Relaxed structures from a DFT study of H at the coincidence interface of Cu(111) with Ta-terminated WC-type TaN(0001)

They can include metastable forms and reference structures, such as a clean host or a free molecule. Learned potentials proposed many of the starting structures, and made any amorphous part.

A slab (Cu84HN27Ta36), relaxed in r2SCAN with the first 30 atoms held:
148
Lattice="7.5849 4.3791 0 -7.5849 4.3791 0 0 0 36.35" pbc="T T F"
N 2.486 1.462 13.709
N -0.051 2.927 13.709
N 5.006 2.927 13.709
N -2.579 4.377 13.709
N 2.478 4.377 13.709
N 7.534 4.377 13.709
N -0.042 5.842 13.709
N 5.014 5.842 13.709
N 2.478 7.306 13.709
Ta -0.865 1.463 15.178
Ta -3.431 2.9 15.178
Ta 1.625 2.899 15.178
Ta -5.961 4.404 15.178
Ta -0.904 4.404 15.178
Ta 4.153 4.404 15.178
Ta -3.393 5.842 15.178
Ta 1.663 5.842 15.178
Ta -0.903 7.279 15.178
Cu -1.906 1.466 17.493
Cu 0.795 1.462 17.453
Cu -5.442 3.501 17.493
Cu -0.385 3.501 17.493
Cu 4.671 3.501 17.493
Cu -2.908 3.8 17.493
Cu 2.148 3.8 17.493
Cu -4.435 5.845 17.493
Cu -1.733 5.841 17.453
Cu 0.622 5.845 17.493
Cu 3.323 5.841 17.453
Cu -0.38 8.179 17.493
H 0.795 7.301 5.424
Ta -0.896 1.471 6.506
Ta -3.408 2.922 6.505
Ta 1.639 2.922 6.505
Ta -5.947 4.381 6.49
Ta -0.896 4.373 6.505
Ta 4.165 4.381 6.505
Ta -3.42 5.843 6.505
Ta 1.638 5.842 6.491
Ta -0.89 7.301 6.49
N 2.483 1.467 7.966
N -0.047 2.922 7.975
N 5.004 2.922 7.966
N -2.577 4.383 7.974
N 2.483 4.378 7.966
N 7.537 4.382 7.968
N -0.048 5.842 7.968
N 5.008 5.84 7.975
N 2.48 7.301 7.968
Ta -0.89 1.461 9.389
Ta -3.42 2.922 9.389
Ta 1.638 2.922 9.387
Ta -5.947 4.382 9.382
Ta -0.89 4.383 9.389
Ta 4.166 4.381 9.387
Ta -3.419 5.842 9.387
Ta 1.638 5.841 9.382
Ta -0.891 7.301 9.382
N 2.48 1.462 10.837
N -0.047 2.922 10.839
N 5.01 2.922 10.837
N -2.576 4.382 10.839
N 2.48 4.382 10.837
N 7.538 4.38 10.836
N -0.047 5.843 10.836
N 5.009 5.841 10.839
N 2.479 7.301 10.836
Ta -0.891 1.462 12.284
Ta -3.419 2.922 12.284
Ta 1.638 2.922 12.284
Ta -5.947 4.381 12.283
Ta -0.89 4.381 12.284
Ta 4.166 4.381 12.284
Ta -3.419 5.841 12.284
Ta 1.638 5.841 12.283
Ta -0.89 7.301 12.283
Cu -0.482 0.773 19.571
Cu -4.22 2.919 19.571
Cu -1.731 2.926 19.564
Cu 0.837 2.919 19.571
Cu 3.325 2.926 19.564
Cu -5.548 5.084 19.572
Cu -0.492 5.084 19.572
Cu 4.565 5.084 19.572
Cu -3.01 5.152 19.57
Cu 2.047 5.153 19.571
Cu -1.691 7.298 19.571
Cu 0.797 7.305 19.564
Cu -2.99 2.191 21.637
Cu -0.463 2.205 21.637
Cu 2.066 2.191 21.637
Cu -6.796 4.385 21.638
Cu -4.26 4.388 21.633
Cu -1.739 4.385 21.638
Cu 0.797 4.388 21.633
Cu 3.317 4.385 21.638
Cu 5.854 4.388 21.633
Cu -2.991 6.584 21.637
Cu -0.462 6.57 21.637
Cu 2.065 6.584 21.637
Cu -1.729 1.469 23.701
Cu 0.798 1.47 23.7
Cu -5.523 3.661 23.702
Cu -2.996 3.658 23.702
Cu -0.466 3.661 23.702
Cu 2.061 3.658 23.702
Cu 4.591 3.661 23.702
Cu -4.257 5.848 23.701
Cu -1.73 5.849 23.7
Cu 0.8 5.848 23.701
Cu 3.326 5.849 23.7
Cu -0.467 8.038 23.702
Cu -0.464 0.742 25.766
Cu -4.257 2.932 25.767
Cu -1.728 2.931 25.766
Cu 0.8 2.932 25.767
Cu 3.328 2.931 25.766
Cu -5.521 5.121 25.767
Cu -2.992 5.121 25.766
Cu -0.464 5.122 25.767
Cu 2.064 5.121 25.766
Cu 4.592 5.122 25.767
Cu -1.728 7.311 25.767
Cu 0.8 7.311 25.766
Cu -2.989 2.205 27.826
Cu -0.46 2.204 27.826
Cu 2.068 2.205 27.826
Cu -6.781 4.394 27.826
Cu -4.253 4.395 27.825
Cu -1.725 4.394 27.826
Cu 0.803 4.395 27.825
Cu 3.332 4.394 27.826
Cu 5.86 4.395 27.825
Cu -2.988 6.584 27.826
Cu -0.461 6.584 27.826
Cu 2.068 6.584 27.826
Cu -1.725 1.475 29.867
Cu 0.803 1.475 29.868
Cu -5.517 3.664 29.867
Cu -2.99 3.664 29.866
Cu -0.461 3.665 29.867
Cu 2.067 3.664 29.866
Cu 4.596 3.664 29.867
Cu -4.253 5.854 29.867
Cu -1.725 5.854 29.868
Cu 0.803 5.854 29.867
Cu 3.332 5.854 29.868
Cu -0.461 8.044 29.866

A slab (Cu84HN27Ta36), relaxed in r2SCAN with the first 30 atoms held:
148
Lattice="7.5849 4.3791 0 -7.5849 4.3791 0 0 0 36.35" pbc="T T F"
N 2.486 1.462 13.709
N -0.051 2.927 13.709
N 5.006 2.927 13.709
N -2.579 4.377 13.709
N 2.478 4.377 13.709
N 7.534 4.377 13.709
N -0.042 5.842 13.709
N 5.014 5.842 13.709
N 2.478 7.306 13.709
Ta -0.865 1.463 15.178
Ta -3.431 2.9 15.178
Ta 1.625 2.899 15.178
Ta -5.961 4.404 15.178
Ta -0.904 4.404 15.178
Ta 4.153 4.404 15.178
Ta -3.393 5.842 15.178
Ta 1.663 5.842 15.178
Ta -0.903 7.279 15.178
Cu -1.906 1.466 17.493
Cu 0.795 1.462 17.453
Cu -5.442 3.501 17.493
Cu -0.385 3.501 17.493
Cu 4.671 3.501 17.493
Cu -2.908 3.8 17.493
Cu 2.148 3.8 17.493
Cu -4.435 5.845 17.493
Cu -1.733 5.841 17.453
Cu 0.622 5.845 17.493
Cu 3.323 5.841 17.453
Cu -0.38 8.179 17.493
H 7.536 4.383 5.4
Ta -0.904 1.485 6.499
Ta -3.418 2.923 6.501
Ta 1.642 2.93 6.502
Ta -5.921 4.382 6.498
Ta -0.891 4.382 6.501
Ta 4.157 4.382 6.502
Ta -3.418 5.841 6.501
Ta 1.642 5.834 6.502
Ta -0.904 7.278 6.498
N 2.483 1.464 7.969
N -0.048 2.925 7.969
N 5.006 2.92 7.969
N -2.576 4.382 7.973
N 2.48 4.382 7.971
N 7.537 4.382 7.957
N -0.048 5.838 7.969
N 5.006 5.843 7.969
N 2.483 7.3 7.969
Ta -0.89 1.461 9.383
Ta -3.418 2.923 9.389
Ta 1.637 2.921 9.387
Ta -5.948 4.382 9.383
Ta -0.891 4.382 9.389
Ta 4.167 4.382 9.387
Ta -3.418 5.841 9.389
Ta 1.637 5.842 9.387
Ta -0.89 7.302 9.383
N 2.48 1.462 10.836
N -0.048 2.922 10.836
N 5.009 2.922 10.836
N -2.576 4.382 10.838
N 2.48 4.381 10.835
N 7.537 4.381 10.834
N -0.048 5.842 10.836
N 5.01 5.841 10.836
N 2.48 7.302 10.836
Ta -0.891 1.462 12.284
Ta -3.419 2.922 12.285
Ta 1.638 2.922 12.284
Ta -5.947 4.381 12.284
Ta -0.89 4.381 12.285
Ta 4.166 4.381 12.284
Ta -3.419 5.841 12.285
Ta 1.638 5.841 12.284
Ta -0.89 7.301 12.284
Cu -0.482 0.771 19.571
Cu -4.22 2.916 19.571
Cu -1.732 2.923 19.564
Cu 0.836 2.916 19.571
Cu 3.325 2.923 19.564
Cu -5.549 5.081 19.572
Cu -3.011 5.15 19.571
Cu -0.492 5.081 19.572
Cu 2.046 5.15 19.571
Cu 4.564 5.081 19.572
Cu -1.692 7.296 19.571
Cu 0.796 7.302 19.564
Cu -2.991 2.186 21.637
Cu -0.464 2.2 21.637
Cu 2.065 2.186 21.638
Cu -6.797 4.38 21.638
Cu -4.261 4.383 21.633
Cu -1.74 4.38 21.638
Cu 0.796 4.383 21.633
Cu 3.316 4.38 21.638
Cu 5.852 4.383 21.633
Cu -2.993 6.579 21.637
Cu -0.463 6.566 21.637
Cu 2.064 6.579 21.637
Cu -1.73 1.463 23.702
Cu 0.797 1.463 23.701
Cu -5.524 3.654 23.703
Cu -2.997 3.652 23.703
Cu -0.468 3.654 23.703
Cu 2.059 3.652 23.703
Cu 4.589 3.654 23.703
Cu -4.259 5.842 23.702
Cu -1.732 5.842 23.701
Cu 0.798 5.842 23.702
Cu 3.325 5.842 23.701
Cu -0.469 8.031 23.703
Cu -0.466 0.734 25.767
Cu -4.259 2.924 25.768
Cu -1.73 2.923 25.767
Cu 0.798 2.924 25.768
Cu 3.326 2.923 25.767
Cu -5.523 5.114 25.768
Cu -2.994 5.113 25.767
Cu -0.466 5.114 25.768
Cu 2.062 5.113 25.767
Cu 4.59 5.114 25.768
Cu -1.73 7.303 25.768
Cu 0.798 7.303 25.767
Cu -2.991 2.196 27.827
Cu -0.463 2.196 27.827
Cu 2.065 2.196 27.827
Cu -6.783 4.385 27.827
Cu -4.255 4.386 27.826
Cu -1.727 4.385 27.827
Cu 0.801 4.386 27.826
Cu 3.33 4.385 27.827
Cu 5.858 4.386 27.826
Cu -2.991 6.575 27.827
Cu -0.463 6.575 27.827
Cu 2.066 6.575 27.827
Cu -1.728 1.465 29.868
Cu 0.801 1.465 29.869
Cu -5.52 3.655 29.868
Cu -2.992 3.655 29.867
Cu -0.463 3.655 29.868
Cu 2.064 3.655 29.867
Cu 4.593 3.655 29.868
Cu -4.256 5.845 29.868
Cu -1.728 5.844 29.869
Cu 0.801 5.845 29.868
Cu 3.329 5.844 29.869
Cu -0.464 8.034 29.867

A slab (Cu84HN27Ta36), relaxed in r2SCAN with the first 30 atoms held:
148
Lattice="7.5849 4.3791 0 -7.5849 4.3791 0 0 0 36.35" pbc="T T F"
N 2.486 1.462 13.709
N -0.051 2.927 13.709
N 5.006 2.927 13.709
N -2.579 4.377 13.709
N 2.478 4.377 13.709
N 7.534 4.377 13.709
N -0.042 5.842 13.709
N 5.014 5.842 13.709
N 2.478 7.306 13.709
Ta -0.865 1.463 15.178
Ta -3.431 2.9 15.178
Ta 1.625 2.899 15.178
Ta -5.961 4.404 15.178
Ta -0.904 4.404 15.178
Ta 4.153 4.404 15.178
Ta -3.393 5.842 15.178
Ta 1.663 5.842 15.178
Ta -0.903 7.279 15.178
Cu -1.906 1.466 17.493
Cu 0.795 1.462 17.453
Cu -5.442 3.501 17.493
Cu -0.385 3.501 17.493
Cu 4.671 3.501 17.493
Cu -2.908 3.8 17.493
Cu 2.148 3.8 17.493
Cu -4.435 5.845 17.493
Cu -1.733 5.841 17.453
Cu 0.622 5.845 17.493
Cu 3.323 5.841 17.453
Cu -0.38 8.179 17.493
Ta -0.891 1.462 6.5
Ta -3.419 2.922 6.5
Ta 1.638 2.922 6.5
Ta -5.947 4.382 6.5
Ta -0.89 4.382 6.5
Ta 4.166 4.382 6.5
Ta -3.419 5.841 6.5
Ta 1.638 5.841 6.5
Ta -0.89 7.301 6.5
N 2.481 1.462 7.971
N -0.048 2.922 7.971
N 5.009 2.922 7.971
N -2.576 4.382 7.971
N 2.48 4.382 7.971
N 7.537 4.382 7.971
N -0.048 5.841 7.971
N 5.009 5.842 7.971
N 2.48 7.301 7.971
Ta -0.891 1.462 9.386
Ta -3.419 2.922 9.386
Ta 1.638 2.922 9.386
Ta -5.947 4.382 9.386
Ta -0.89 4.382 9.386
Ta 4.166 4.382 9.386
Ta -3.419 5.841 9.386
Ta 1.638 5.841 9.386
Ta -0.89 7.301 9.386
N 2.481 1.462 10.837
N -0.048 2.922 10.837
N 5.009 2.922 10.837
N -2.576 4.381 10.837
N 2.48 4.381 10.837
N 7.537 4.381 10.837
N -0.047 5.841 10.837
N 5.009 5.841 10.837
N 2.48 7.301 10.837
Ta -0.891 1.462 12.284
Ta -3.419 2.922 12.284
Ta 1.638 2.922 12.284
Ta -5.947 4.381 12.284
Ta -0.89 4.381 12.284
Ta 4.166 4.381 12.284
Ta -3.419 5.841 12.284
Ta 1.638 5.841 12.284
Ta -0.89 7.301 12.284
Cu -0.483 0.771 19.57
Cu -4.22 2.918 19.571
Cu -1.732 2.924 19.562
Cu 0.836 2.917 19.571
Cu 3.324 2.923 19.561
Cu -5.548 5.081 19.571
Cu -0.492 5.081 19.571
Cu 2.045 5.15 19.57
Cu 4.564 5.082 19.572
Cu -3.01 5.15 19.572
Cu -1.692 7.297 19.571
Cu 0.796 7.303 19.566
Cu -2.991 2.189 21.636
Cu -0.466 2.2 21.635
Cu 2.066 2.187 21.635
Cu -6.797 4.383 21.637
Cu -4.259 4.385 21.633
Cu -1.739 4.381 21.636
Cu 0.796 4.383 21.634
Cu 3.315 4.381 21.636
Cu 5.851 4.385 21.634
Cu -2.993 6.582 21.635
Cu -0.464 6.566 21.636
Cu 2.065 6.579 21.635
Cu -1.733 1.466 23.702
Cu 0.797 1.467 23.701
Cu -5.524 3.656 23.697
Cu -2.995 3.655 23.702
Cu -0.468 3.653 23.703
Cu 2.06 3.651 23.703
Cu 4.587 3.657 23.703
Cu -4.256 5.845 23.701
Cu -1.734 5.842 23.7
Cu 0.798 5.843 23.696
Cu 3.327 5.843 23.701
Cu -0.469 8.033 23.697
Cu -0.469 0.736 25.759
Cu -4.258 2.927 25.76
Cu -1.731 2.925 25.769
Cu 0.797 2.93 25.777
Cu 3.325 2.925 25.769
Cu -5.522 5.116 25.76
Cu -2.998 5.113 25.777
Cu -0.466 5.113 25.76
Cu 2.061 5.113 25.759
Cu 4.593 5.113 25.777
Cu -1.733 7.307 25.76
Cu 0.798 7.305 25.758
Cu -2.993 2.2 27.821
Cu -0.463 2.197 27.822
Cu 2.065 2.197 27.822
Cu -6.784 4.389 27.811
Cu -4.274 4.378 27.844
Cu -1.726 4.388 27.822
Cu 0.801 4.409 27.845
Cu 3.328 4.388 27.821
Cu 5.875 4.379 27.845
Cu -2.991 6.579 27.822
Cu -0.465 6.577 27.811
Cu 2.066 6.576 27.812
Cu -1.722 1.47 29.862
Cu 0.801 1.49 29.853
Cu -5.523 3.657 29.91
Cu -2.995 3.653 29.862
Cu -0.466 3.663 29.862
Cu 2.067 3.664 29.862
Cu 4.595 3.654 29.862
Cu -4.262 5.849 29.862
Cu -1.746 5.837 29.853
Cu 3.347 5.837 29.853
Cu 0.8 5.852 29.911
Cu -0.461 8.036 29.911
H 0.799 7.308 30.841

A slab (Cu84HN27Ta36), relaxed in r2SCAN with the first 30 atoms held:
148
Lattice="7.5849 4.3791 0 -7.5849 4.3791 0 0 0 36.35" pbc="T T F"
N 2.486 1.462 13.709
N -0.051 2.927 13.709
N 5.006 2.927 13.709
N -2.579 4.377 13.709
N 2.478 4.377 13.709
N 7.534 4.377 13.709
N -0.042 5.842 13.709
N 5.014 5.842 13.709
N 2.478 7.306 13.709
Ta -0.865 1.463 15.178
Ta -3.431 2.9 15.178
Ta 1.625 2.899 15.178
Ta -5.961 4.404 15.178
Ta -0.904 4.404 15.178
Ta 4.153 4.404 15.178
Ta -3.393 5.842 15.178
Ta 1.663 5.842 15.178
Ta -0.903 7.279 15.178
Cu -1.906 1.466 17.493
Cu 0.795 1.462 17.453
Cu -5.442 3.501 17.493
Cu -0.385 3.501 17.493
Cu 4.671 3.501 17.493
Cu -2.908 3.8 17.493
Cu 2.148 3.8 17.493
Cu -4.435 5.845 17.493
Cu -1.733 5.841 17.453
Cu 0.622 5.845 17.493
Cu 3.323 5.841 17.453
Cu -0.38 8.179 17.493
Ta -0.891 1.462 6.5
Ta -3.419 2.922 6.5
Ta 1.638 2.922 6.5
Ta -5.947 4.382 6.5
Ta -0.89 4.382 6.5
Ta 4.166 4.382 6.5
Ta -3.419 5.841 6.5
Ta 1.638 5.841 6.5
Ta -0.89 7.301 6.5
N 2.48 1.462 7.971
N -0.048 2.922 7.971
N 5.009 2.922 7.971
N -2.576 4.382 7.971
N 2.48 4.382 7.971
N 7.537 4.382 7.971
N -0.048 5.841 7.971
N 5.009 5.842 7.971
N 2.48 7.301 7.971
Ta -0.891 1.462 9.386
Ta -3.419 2.922 9.386
Ta 1.638 2.922 9.386
Ta -5.947 4.382 9.386
Ta -0.89 4.382 9.386
Ta 4.166 4.382 9.386
Ta -3.419 5.841 9.386
Ta 1.638 5.841 9.386
Ta -0.89 7.301 9.386
N 2.481 1.462 10.837
N -0.048 2.922 10.837
N 5.009 2.922 10.837
N -2.576 4.381 10.837
N 2.48 4.381 10.837
N 7.537 4.381 10.837
N -0.047 5.841 10.837
N 5.009 5.841 10.837
N 2.48 7.301 10.837
Ta -0.891 1.462 12.284
Ta -3.419 2.922 12.284
Ta 1.638 2.922 12.284
Ta -5.947 4.381 12.284
Ta -0.89 4.381 12.284
Ta 4.166 4.381 12.284
Ta -3.419 5.841 12.284
Ta 1.637 5.841 12.284
Ta -0.89 7.301 12.284
Cu -0.482 0.772 19.569
Cu -4.22 2.916 19.571
Cu -1.731 2.924 19.562
Cu 0.836 2.917 19.57
Cu 3.325 2.923 19.563
Cu -5.549 5.082 19.572
Cu -0.492 5.083 19.571
Cu 2.047 5.15 19.57
Cu 4.564 5.081 19.57
Cu -3.009 5.151 19.571
Cu -1.691 7.296 19.57
Cu 0.797 7.302 19.563
Cu -2.989 2.186 21.635
Cu -0.464 2.202 21.636
Cu 2.066 2.189 21.635
Cu -6.798 4.382 21.636
Cu -4.26 4.385 21.629
Cu -1.738 4.382 21.636
Cu 0.797 4.384 21.63
Cu 3.317 4.38 21.637
Cu 5.853 4.385 21.63
Cu -2.991 6.582 21.635
Cu -0.461 6.567 21.636
Cu 2.064 6.579 21.635
Cu -1.728 1.463 23.702
Cu 0.796 1.466 23.695
Cu -5.523 3.656 23.696
Cu -2.995 3.653 23.696
Cu -0.464 3.656 23.703
Cu 2.06 3.656 23.703
Cu 4.592 3.657 23.703
Cu -4.257 5.845 23.696
Cu -1.728 5.845 23.695
Cu 0.799 5.843 23.702
Cu 3.327 5.842 23.695
Cu -0.469 8.033 23.702
Cu -0.463 0.736 25.768
Cu -4.257 2.921 25.754
Cu -1.729 2.926 25.764
Cu 0.801 2.924 25.768
Cu 3.328 2.926 25.764
Cu -5.525 5.118 25.753
Cu -2.989 5.118 25.753
Cu -0.467 5.115 25.769
Cu 2.064 5.118 25.768
Cu 4.591 5.119 25.768
Cu -1.731 7.304 25.77
Cu 0.799 7.305 25.765
Cu -2.993 2.21 27.834
Cu -0.461 2.199 27.82
Cu 2.075 2.19 27.834
Cu -6.77 4.387 27.833
Cu -4.254 4.388 27.782
Cu -1.737 4.386 27.833
Cu 0.803 4.389 27.816
Cu 3.332 4.388 27.819
Cu 5.86 4.389 27.816
Cu -2.996 6.568 27.833
Cu -0.461 6.578 27.82
Cu 2.072 6.588 27.833
Cu -1.731 1.471 29.858
Cu 0.781 1.482 29.86
Cu -5.508 3.664 29.906
Cu -2.997 3.664 29.907
Cu -0.465 3.663 29.857
Cu 2.065 3.653 29.857
Cu 4.598 3.653 29.857
Cu -4.253 5.84 29.907
Cu 0.81 5.85 29.858
Cu 3.332 5.823 29.86
Cu -1.703 5.861 29.86
Cu -0.457 8.043 29.857
H -4.254 4.388 30.85

A slab (Cu83HN27Ta36), relaxed in r2SCAN with the first 30 atoms held:
147
Lattice="7.5849 4.3791 0 -7.5849 4.3791 0 0 0 36.35" pbc="T T F"
N 2.486 1.462 13.709
N -0.051 2.927 13.709
N 5.006 2.927 13.709
N -2.579 4.377 13.709
N 2.478 4.377 13.709
N 7.534 4.377 13.709
N -0.042 5.842 13.709
N 5.014 5.842 13.709
N 2.478 7.306 13.709
Ta -0.865 1.463 15.178
Ta -3.431 2.9 15.178
Ta 1.625 2.899 15.178
Ta -5.961 4.404 15.178
Ta -0.904 4.404 15.178
Ta 4.153 4.404 15.178
Ta -3.393 5.842 15.178
Ta 1.663 5.842 15.178
Ta -0.903 7.279 15.178
Cu -1.906 1.466 17.493
Cu 0.795 1.462 17.453
Cu -5.442 3.501 17.493
Cu -0.385 3.501 17.493
Cu 4.671 3.501 17.493
Cu -2.908 3.8 17.493
Cu 2.148 3.8 17.493
Cu -4.435 5.845 17.493
Cu -1.733 5.841 17.453
Cu 0.622 5.845 17.493
Cu 3.323 5.841 17.453
Cu -0.38 8.179 17.493
Ta -0.891 1.462 6.5
Ta -3.419 2.922 6.5
Ta 1.638 2.922 6.5
Ta -5.947 4.382 6.5
Ta -0.891 4.382 6.5
Ta 4.166 4.382 6.5
Ta -3.419 5.841 6.5
Ta 1.638 5.841 6.5
Ta -0.89 7.301 6.5
N 2.481 1.462 7.971
N -0.048 2.922 7.971
N 5.009 2.922 7.971
N -2.576 4.382 7.971
N 2.481 4.382 7.971
N 7.537 4.382 7.971
N -0.048 5.841 7.971
N 5.009 5.842 7.971
N 2.48 7.301 7.971
Ta -0.891 1.462 9.386
Ta -3.419 2.922 9.386
Ta 1.638 2.922 9.386
Ta -5.947 4.382 9.386
Ta -0.89 4.382 9.386
Ta 4.166 4.382 9.386
Ta -3.419 5.841 9.386
Ta 1.638 5.841 9.386
Ta -0.89 7.301 9.386
N 2.481 1.462 10.837
N -0.048 2.922 10.837
N 5.009 2.922 10.837
N -2.576 4.381 10.837
N 2.48 4.381 10.837
N 7.537 4.381 10.837
N -0.047 5.841 10.837
N 5.009 5.841 10.837
N 2.481 7.301 10.837
Ta -0.891 1.462 12.284
Ta -3.418 2.922 12.284
Ta 1.638 2.922 12.284
Ta -5.947 4.381 12.284
Ta -0.89 4.381 12.284
Ta 4.166 4.381 12.284
Ta -3.419 5.841 12.284
Ta 1.638 5.841 12.284
Ta -0.89 7.301 12.284
Cu -0.479 0.77 19.571
Cu -4.218 2.915 19.57
Cu -1.728 2.921 19.563
Cu 0.84 2.915 19.572
Cu 3.329 2.921 19.564
Cu -5.545 5.08 19.57
Cu -3.006 5.148 19.571
Cu -0.488 5.079 19.571
Cu 2.05 5.15 19.572
Cu 4.567 5.08 19.575
Cu -1.69 7.293 19.57
Cu 0.799 7.302 19.564
Cu -2.986 2.186 21.635
Cu -0.456 2.199 21.639
Cu 2.074 2.185 21.638
Cu -6.79 4.381 21.636
Cu -4.254 4.382 21.633
Cu -1.731 4.376 21.636
Cu 0.804 4.382 21.634
Cu 3.321 4.377 21.641
Cu 5.861 4.379 21.631
Cu -2.985 6.575 21.64
Cu -0.456 6.563 21.637
Cu 2.07 6.578 21.64
Cu -1.722 1.459 23.693
Cu 0.81 1.464 23.702
Cu 2.067 3.648 23.713
Cu 4.599 3.65 23.701
Cu -5.516 3.657 23.7
Cu -2.986 3.651 23.7
Cu -0.452 3.652 23.704
Cu -4.247 5.838 23.706
Cu -1.718 5.834 23.697
Cu 0.808 5.84 23.705
Cu 3.334 5.84 23.698
Cu -0.456 8.028 23.7
Cu -0.452 0.735 25.755
Cu -4.249 2.926 25.755
Cu -1.713 2.918 25.755
Cu 0.811 2.921 25.793
Cu 3.341 2.919 25.772
Cu -5.508 5.12 25.773
Cu -2.975 5.115 25.772
Cu -0.444 5.107 25.772
Cu 2.075 5.112 25.772
Cu 4.601 5.109 25.759
Cu -1.714 7.294 25.755
Cu 0.819 7.301 25.772
Cu -2.977 2.192 27.798
Cu -0.459 2.184 27.847
Cu -6.767 4.387 27.809
Cu -4.242 4.385 27.811
Cu -1.706 4.378 27.809
Cu 3.328 4.371 27.837
Cu 5.873 4.38 27.797
Cu -2.98 6.593 27.842
Cu -0.446 6.567 27.811
Cu 2.099 6.555 27.843
Cu 2.083 2.219 27.865
Cu 0.841 4.37 27.864
Cu 0.802 1.437 29.836
Cu -0.476 3.648 29.834
Cu -2.976 3.673 29.849
Cu -4.232 5.826 29.835
Cu 0.808 5.853 29.835
Cu -0.427 8.018 29.849
Cu -1.722 1.453 29.912
Cu 4.63 3.648 29.872
Cu -5.497 3.654 29.856
Cu -1.705 5.843 29.856
Cu 3.355 5.857 29.873
H 4.558 5.076 30.818
